Relaxed structures: I4/mmm Ba3In2O6(001) on F-43m InP(100)

2 cells of Ba3In2O6(001) on 2 of InP(100), with [110] along [001]; the film is strained by −0.7% and −0.7% in the plane and +0.6% along its normal. The learned potential PET-MAD placed the film on the substrate, for up to three pairs of terminations. DFT then relaxed up to 6 Å on each side of the interface, with the rest of the substrate held and the rest of the film rigid, and the same atoms of each slab alone.

The strained slab of I4/mmm Ba3In2O6(001) alone (18 Ba, 12 In and 36 O atoms), relaxed in r2SCAN+rVV10:
66
Lattice="4.162 4.162 0 -4.162 4.162 0 0 0 44.8" pbc="T T F"
O 0.168 0.577 7.264
O -0.11 4.656 7.264
Ba 2.071 2.591 7.579
Ba -2.062 2.72 7.566
In 0.014 0.561 9.324
In 0.015 4.72 9.324
O 2.096 4.712 9.692
O 0.018 6.799 9.711
O 0.018 2.637 9.751
O -2.066 4.718 9.779
Ba -2.065 2.637 11.549
Ba 2.096 2.637 11.552
O 0.016 2.637 13.371
O -2.068 4.718 13.372
O 2.094 4.718 13.372
O 0.016 6.799 13.371
In 0.013 0.556 13.777
In 0.013 4.718 13.777
Ba -2.067 2.637 15.53
Ba 2.095 2.637 15.53
O 0.013 0.556 15.866
O 0.013 4.718 15.866
O -2.067 2.636 18.09
O 2.095 2.636 18.09
Ba 0.014 0.555 18.426
Ba 0.014 4.718 18.426
In -2.067 2.636 20.178
In 2.095 2.636 20.178
O 0.013 2.638 20.584
O -2.066 4.717 20.584
O 2.096 4.717 20.584
O 0.014 6.8 20.584
Ba 0.015 0.556 22.399
Ba 0.015 4.718 22.399
O 0.013 2.637 24.214
O -2.065 4.718 24.212
O 2.097 4.718 24.212
O 0.013 6.799 24.214
In -2.068 2.637 24.619
In 2.094 2.637 24.619
Ba 0.014 0.556 26.371
Ba 0.014 4.718 26.371
O -2.068 2.637 26.707
O 2.094 2.637 26.707
O 0.014 0.555 28.931
O 0.014 4.717 28.931
Ba -2.067 2.636 29.267
Ba 2.095 2.636 29.267
In 0.014 0.555 31.02
In 0.014 4.717 31.02
O 0.015 2.636 31.426
O -2.067 4.719 31.426
O 2.095 4.719 31.426
O 0.015 6.798 31.426
Ba -2.067 2.636 33.247
Ba 2.095 2.636 33.247
O 0.013 2.638 35.065
O -2.067 4.717 35.063
O 2.095 4.717 35.063
O 0.013 6.8 35.065
In 0.015 0.557 35.473
In 0.015 4.719 35.473
Ba -2.065 2.634 37.222
Ba 2.098 2.634 37.222
O 0.01 0.56 37.536
O 0.01 4.723 37.536

The interface (18 Ba, 28 In, 36 O and 16 P atoms), relaxed in r2SCAN+rVV10:
98
Lattice="4.162 4.162 0 -4.162 4.162 0 0 0 69.12" pbc="T T F"
P 0.004 6.188 6.991
In -1.606 6.25 8.813
In 1.603 6.253 8.823
P -2.086 4.17 10.225
P 2.081 4.167 10.221
In -0.003 0.025 11.72
In -0.002 4.137 11.716
P 0 2.081 13.184
P 0 6.243 13.184
In -2.081 2.081 14.656
In 2.081 2.081 14.656
P -2.081 4.162 16.127
P 2.081 4.162 16.127
In 0 0 17.599
In 0 4.162 17.599
P 0 2.081 19.07
P 0 6.243 19.07
In -2.081 2.081 20.542
In 2.081 2.081 20.542
P -2.081 4.162 22.013
P 2.081 4.162 22.013
In 0 0 23.485
In 0 4.162 23.485
P 0 2.081 24.956
P 0 6.243 24.956
In -2.04 2.109 26.445
In 2.042 2.106 26.443
P -2.248 4.173 27.925
P 2.245 4.174 27.911
In -0.008 4.551 29.016
In 0.004 7.377 29.517
P 0.482 2.617 30.539
O 0.238 7.421 31.801
O -0.273 2.82 32.053
Ba 2.184 4.99 32.107
Ba -1.871 4.976 32.215
In 0.156 7.158 33.917
In 0.121 2.933 34.137
O 2.217 2.944 34.133
O 0.166 5.054 34.174
O -1.959 2.984 34.43
O 0.13 0.867 34.456
Ba 2.208 5.047 36.18
Ba -1.94 5.051 36.195
O 0.138 0.888 37.96
O -1.946 2.969 37.962
O 2.216 2.969 37.962
O 0.138 5.05 37.96
In 0.135 2.969 38.367
In 0.135 7.131 38.367
Ba -1.946 5.05 40.119
Ba 2.216 5.05 40.119
O 0.135 2.969 40.455
O 0.135 7.131 40.455
O -1.946 5.05 42.679
O 2.216 5.05 42.679
Ba 0.136 2.969 43.015
Ba 0.135 7.131 43.015
In -1.946 5.049 44.768
In 2.216 5.049 44.768
O 0.135 0.889 45.173
O -1.944 2.968 45.174
O 2.218 2.968 45.174
O 0.135 5.051 45.173
Ba 0.136 2.969 46.988
Ba 0.136 7.131 46.988
O 0.135 0.888 48.804
O -1.943 2.969 48.802
O 2.219 2.969 48.802
O 0.135 5.05 48.804
In -1.946 5.05 49.209
In 2.216 5.05 49.209
Ba 0.135 2.969 50.961
Ba 0.135 7.131 50.961
O -1.946 5.05 51.297
O 2.216 5.05 51.297
O 0.135 2.969 53.521
O 0.135 7.13 53.521
Ba -1.946 5.05 53.857
Ba 2.216 5.05 53.857
In 0.135 2.968 55.609
In 0.135 7.13 55.609
O 0.137 0.887 56.016
O -1.946 2.97 56.015
O 2.216 2.97 56.015
O 0.137 5.049 56.016
Ba -1.946 5.049 57.836
Ba 2.216 5.049 57.836
O 0.135 0.889 59.654
O -1.946 2.968 59.653
O 2.217 2.968 59.653
O 0.135 5.051 59.654
In 0.136 2.97 60.063
In 0.136 7.133 60.063
Ba -1.943 5.048 61.811
Ba 2.219 5.048 61.811
O 0.132 2.974 62.126
O 0.132 7.136 62.126
